Relaxed structures: P4/mmm MnIr(110) on Pm-3m SrTiO3(110)

3 cells of MnIr(110) on 2 of SrTiO3(110), with [1-10] along [001]; the film is strained by +2.2% and +1.1% in the plane and −1.8% along its normal. The learned potential PET-MAD placed the film on the substrate, for up to three pairs of terminations. DFT then relaxed up to 6 Å on each side of the interface, with the rest of the substrate held and the rest of the film rigid, and the same atoms of each slab alone.

The interface (18 Ir, 18 Mn, 42 O, 14 Sr and 14 Ti atoms), relaxed in r2SCAN+rVV10:
106
Lattice="3.902 0 0 0 11.0365 0 0 0 43.2" pbc="T T F"
O 1.954 4.438 6.738
O 1.954 9.956 6.738
O 0.002 2.602 7.643
O 0.002 8.12 7.643
Sr 0.001 0.075 7.82
Ti 1.952 3.034 7.766
Sr 0.001 5.593 7.82
Ti 1.952 8.552 7.766
O 1.952 1.203 9.056
O 1.952 6.721 9.056
O 1.95 3.964 9.316
O 1.95 9.482 9.316
Ti 1.953 0.065 10.543
Ti 1.953 5.583 10.543
Sr 0.001 2.793 10.59
O 0 5.502 10.551
Sr 0.001 8.312 10.59
O 0 11.02 10.551
O 1.951 1.38 11.936
O 1.951 4.139 11.936
O 1.951 6.898 11.936
O 1.951 9.657 11.936
Sr 0 0 13.316
O 0 2.759 13.316
Ti 1.951 2.759 13.316
Sr 0 5.518 13.316
O 0 8.277 13.316
Ti 1.951 8.277 13.316
O 1.951 1.38 14.695
O 1.951 4.139 14.695
O 1.951 6.898 14.695
O 1.951 9.657 14.695
O 0 0 16.075
Ti 1.951 0 16.075
Sr 0 2.759 16.075
O 0 5.518 16.075
Ti 1.951 5.518 16.075
Sr 0 8.277 16.075
O 1.951 1.38 17.455
O 1.951 4.139 17.455
O 1.951 6.898 17.455
O 1.951 9.657 17.455
Sr 0 0 18.834
O 0 2.759 18.834
Ti 1.951 2.759 18.834
Sr 0 5.518 18.834
O 0 8.277 18.834
Ti 1.951 8.277 18.834
O 1.941 4.164 20.195
O 1.955 9.693 20.162
O 1.964 1.424 20.251
O 1.953 6.914 20.274
O 0.014 0.02 21.553
Sr 3.901 2.732 21.552
Ti 1.916 5.516 21.586
O 3.896 5.471 21.609
Sr 0.005 8.283 21.594
Ti 1.944 11.029 21.586
O 1.99 9.564 22.84
O 2.015 3.983 22.95
O 1.969 1.301 23.092
O 1.901 6.783 23.078
Sr 3.868 10.962 24.149
Sr 3.764 5.586 24.194
O 0 8.231 24.282
Ti 1.945 2.804 24.444
Ti 1.936 8.319 24.414
O 0.09 2.421 24.721
O 1.687 4.479 25.45
O 1.775 9.937 25.429
Mn 0.603 1.765 26.881
Mn 0.734 9.107 26.939
Mn 0.786 5.506 27.027
Ir 2.65 7.286 27.025
Ir 2.633 3.584 27.053
Ir 2.653 11.002 27.067
Mn 2.623 1.77 28.898
Ir 0.675 3.592 28.864
Mn 2.675 5.46 28.93
Ir 0.725 7.315 28.853
Mn 2.658 9.146 28.903
Ir 0.655 11.005 28.872
Mn 0.691 1.778 30.805
Ir 2.646 3.609 30.808
Mn 0.702 5.455 30.796
Ir 2.663 7.307 30.805
Mn 0.697 9.15 30.789
Ir 2.631 10.981 30.813
Mn 2.652 1.782 32.706
Ir 0.701 3.621 32.706
Mn 2.652 5.461 32.706
Ir 0.701 7.3 32.706
Mn 2.652 9.139 32.706
Ir 0.701 10.979 32.706
Mn 0.701 1.782 34.599
Ir 2.652 3.621 34.599
Mn 0.701 5.461 34.599
Ir 2.652 7.3 34.599
Mn 0.701 9.139 34.599
Ir 2.652 10.979 34.599
Mn 2.652 1.782 36.493
Ir 0.701 3.621 36.493
Mn 2.652 5.461 36.493
Ir 0.701 7.3 36.493
Mn 2.652 9.139 36.493
Ir 0.701 10.979 36.493

The strained slab of P4/mmm MnIr(110) alone (18 Ir and 18 Mn atoms), relaxed in r2SCAN+rVV10:
36
Lattice="3.902 0 0 0 11.0365 0 0 0 23.04" pbc="T T F"
Mn 0.728 1.787 6.714
Mn 0.728 5.466 6.714
Mn 0.728 9.145 6.714
Ir 2.679 3.627 6.844
Ir 2.679 7.305 6.844
Ir 2.679 10.984 6.844
Ir 0.728 3.627 8.645
Ir 0.728 7.306 8.645
Ir 0.728 10.984 8.645
Mn 2.679 1.787 8.672
Mn 2.679 5.466 8.672
Mn 2.679 9.145 8.672
Mn 0.728 1.787 10.56
Ir 2.679 3.627 10.572
Mn 0.728 5.466 10.56
Ir 2.679 7.306 10.572
Mn 0.728 9.145 10.56
Ir 2.679 10.984 10.572
Mn 2.679 1.787 12.467
Ir 0.729 3.627 12.467
Mn 2.679 5.466 12.467
Ir 0.729 7.306 12.467
Mn 2.679 9.145 12.467
Ir 0.729 10.985 12.467
Mn 0.729 1.787 14.36
Ir 2.679 3.627 14.36
Mn 0.729 5.466 14.36
Ir 2.679 7.306 14.36
Mn 0.729 9.145 14.36
Ir 2.679 10.985 14.36
Mn 2.679 1.787 16.254
Ir 0.729 3.627 16.254
Mn 2.679 5.466 16.254
Ir 0.729 7.306 16.254
Mn 2.679 9.145 16.254
Ir 0.729 10.985 16.254
